Relaxed surfaces of As5Se8 (F-43m)

Miller indices refer to the conventional cell with roughly a = 11.2 Å. A slab's termination, or an adsorbate's site, needn't be the most stable one. Unless it was free, the lattice is the bulk crystal's, which may come from another functional.

A (100) slab (10 As and 16 Se atoms), relaxed in RPBE with the first 13 atoms held:
26
Lattice="8.0409 0 0 0 8.0409 0 0 0 22.4616" pbc="T T F"
Se 1.998 0 5.694
Se 6.043 0 5.694
Se 2.161 4.02 5.874
Se 5.88 4.02 5.874
As 4.02 2.14 6.007
As 4.02 5.901 6.007
As 0 0 7.063
Se 4.02 2.103 8.438
As 2.081 4.02 8.422
As 5.96 4.02 8.422
Se 4.02 5.938 8.438
Se 0 2.147 8.532
Se 0 5.894 8.532
Se 1.872 4.006 11.421
Se 6.168 4.006 11.421
As 0 1.934 11.529
As 0 6.098 11.521
Se 1.917 8.027 11.512
Se 6.124 8.027 11.512
As 4.02 4.01 12.888
As 1.876 8.027 13.943
As 6.165 8.027 13.943
Se 0 1.844 14.084
Se 0 6.173 14.079
Se 4.02 2.013 14.251
Se 4.02 6.006 14.255

A (100) slab with As3Se4 beyond the crystal's formula (28 As and 44 Se atoms), relaxed in r2SCAN+rVV10:
72
Lattice="11.023 0 0 0 11.023 0 0 0 27.728" pbc="T T F"
Se 9.343 1.68 6.94
Se 1.68 9.343 6.94
Se 3.825 1.063 6.994
Se 1.063 3.825 6.994
Se 9.96 7.198 6.994
Se 7.198 9.96 6.994
As 6.918 1.355 7.101
As 9.668 4.105 7.101
As 1.355 6.918 7.101
As 4.105 9.668 7.101
As 0 0 8.353
Se 3.938 3.938 9.208
Se 7.085 7.085 9.208
As 4.178 1.49 9.382
As 1.49 4.178 9.382
As 9.533 6.845 9.382
As 6.845 9.533 9.382
Se 6.674 1.67 9.45
Se 9.353 4.35 9.45
Se 1.67 6.674 9.45
Se 4.35 9.353 9.45
Se 1.271 1.271 9.851
Se 9.752 9.752 9.851
As 1.204 1.204 12.502
Se 9.735 1.288 12.523
Se 4.18 1.368 12.48
Se 1.368 4.18 12.48
Se 9.655 6.843 12.48
Se 1.288 9.735 12.523
Se 6.843 9.655 12.48
As 9.819 9.819 12.502
Se 6.836 4.187 12.61
Se 4.187 6.836 12.61
As 4.183 4.183 12.671
As 6.84 6.84 12.671
As 5.512 0 13.864
As 0 5.512 13.864
Se 4.187 4.187 15.118
As 6.84 4.183 15.057
As 4.183 6.84 15.057
Se 6.836 6.836 15.118
As 9.819 1.204 15.226
Se 1.288 1.288 15.205
Se 6.843 1.368 15.248
Se 9.655 4.18 15.248
Se 1.368 6.843 15.248
Se 4.18 9.655 15.248
Se 9.735 9.735 15.205
As 1.204 9.819 15.226
Se 9.752 1.271 17.877
Se 1.271 9.752 17.877
As 6.845 1.49 18.346
Se 4.35 1.67 18.277
As 9.533 4.178 18.346
Se 1.67 4.35 18.277
Se 9.353 6.674 18.277
As 1.49 6.845 18.346
Se 6.674 9.353 18.277
As 4.178 9.533 18.346
Se 7.085 3.938 18.52
Se 3.938 7.085 18.52
As 0 0 19.375
As 4.105 1.355 20.627
As 1.355 4.105 20.627
As 9.668 6.918 20.627
As 6.918 9.668 20.627
Se 7.198 1.063 20.733
Se 9.96 3.825 20.733
Se 1.063 7.198 20.733
Se 3.825 9.96 20.733
Se 1.68 1.68 20.788
Se 9.343 9.343 20.788

A (100) slab with As3Se4 beyond the crystal's formula (13 As and 20 Se atoms), relaxed in r2SCAN+rVV10:
33
Lattice="7.7945 0 0 0 7.7945 0 0 0 27.5456" pbc="T T F"
Se 1.765 0 7.176
Se 6.029 0 7.176
As 0 1.735 7.533
As 0 6.06 7.533
Se 3.897 1.843 9.729
Se 3.897 5.952 9.729
Se 0 1.934 9.847
Se 0 5.86 9.847
As 2.07 0 9.912
As 5.724 0 9.912
As 3.897 2.207 12.387
Se 2.059 3.897 12.353
Se 5.736 3.897 12.353
As 3.897 5.588 12.387
Se 2.093 0 12.526
Se 5.701 0 12.526
As 0 0 13.773
Se 0 2.093 15.02
Se 0 5.701 15.02
Se 3.897 2.059 15.192
As 2.207 3.897 15.159
As 5.588 3.897 15.159
Se 3.897 5.736 15.192
As 0 2.07 17.633
As 0 5.724 17.633
Se 1.934 0 17.698
Se 5.86 0 17.698
Se 1.843 3.897 17.816
Se 5.952 3.897 17.816
As 1.735 0 20.012
As 6.06 0 20.012
Se 0 1.765 20.369
Se 0 6.029 20.369

A (100) slab with C added as an adsorbate (10 As, 1 C and 16 Se atoms), relaxed in RPBE with the first 13 atoms held:
27
Lattice="8.0409 0 0 0 8.0409 0 0 0 22.4616" pbc="T T F"
Se 1.998 0 5.694
Se 6.043 0 5.694
Se 2.161 4.02 5.874
Se 5.88 4.02 5.874
As 4.02 2.14 6.007
As 4.02 5.901 6.007
As 0 0 7.063
Se 4.02 2.103 8.438
As 2.081 4.02 8.422
As 5.96 4.02 8.422
Se 4.02 5.938 8.438
Se 0 2.147 8.532
Se 0 5.894 8.532
Se 6.232 3.856 11.18
Se 2.382 4.236 11.503
As 0.854 2.575 12.508
As 4.605 4.902 12.525
Se 2.318 0.698 13.158
Se 6.539 0.735 13.551
As 0.494 7.428 14.081
Se 0.524 3.725 14.638
Se 4.609 3.754 14.686
As 6.596 2.455 15.298
Se 0.493 7.909 16.538
As 2.753 0.608 16.949
C 3.077 7.135 17.891
Se 3.517 5.772 18.824

A (100) slab with C added as an adsorbate (10 As, 1 C and 16 Se atoms), relaxed in RPBE with the first 13 atoms held:
27
Lattice="8.0409 0 0 0 8.0409 0 0 0 22.4616" pbc="T T F"
Se 1.998 0 5.694
Se 6.043 0 5.694
Se 2.161 4.02 5.874
Se 5.88 4.02 5.874
As 4.02 2.14 6.007
As 4.02 5.901 6.007
As 0 0 7.063
Se 4.02 2.103 8.438
As 2.081 4.02 8.422
As 5.96 4.02 8.422
Se 4.02 5.938 8.438
Se 0 2.147 8.532
Se 0 5.894 8.532
Se 1.831 4.02 11.392
Se 5.559 4.02 11.875
Se 5.949 0 12.043
As 3.457 4.02 12.979
As 7.141 1.856 13.141
As 7.141 6.185 13.141
Se 0.921 0 13.869
As 4.705 0 15.022
Se 6.148 1.992 15.409
Se 6.148 6.048 15.409
As 0.493 0 16.268
C 3.489 0 16.507
Se 2.45 1.572 16.762
Se 2.45 6.469 16.762

A (100) slab with C added as an adsorbate (10 As, 1 C and 16 Se atoms), relaxed in RPBE with the first 13 atoms held:
27
Lattice="8.0409 0 0 0 8.0409 0 0 0 22.4616" pbc="T T F"
Se 1.998 0 5.694
Se 6.043 0 5.694
Se 2.161 4.02 5.874
Se 5.88 4.02 5.874
As 4.02 2.14 6.007
As 4.02 5.901 6.007
As 0 0 7.063
Se 4.02 2.103 8.438
As 2.081 4.02 8.422
As 5.96 4.02 8.422
Se 4.02 5.938 8.438
Se 0 2.147 8.532
Se 0 5.894 8.532
As 0 1.984 11.103
As 0 6.057 11.103
Se 1.87 0 11.255
Se 6.171 0 11.255
Se 2.046 4.02 11.359
Se 5.995 4.02 11.359
As 4.02 4.02 12.754
As 1.741 0 13.677
As 6.3 0 13.677
Se 0 1.748 14.035
Se 0 6.293 14.035
C 4.02 0 18.027
Se 4.02 1.708 18.021
Se 4.02 6.333 18.021
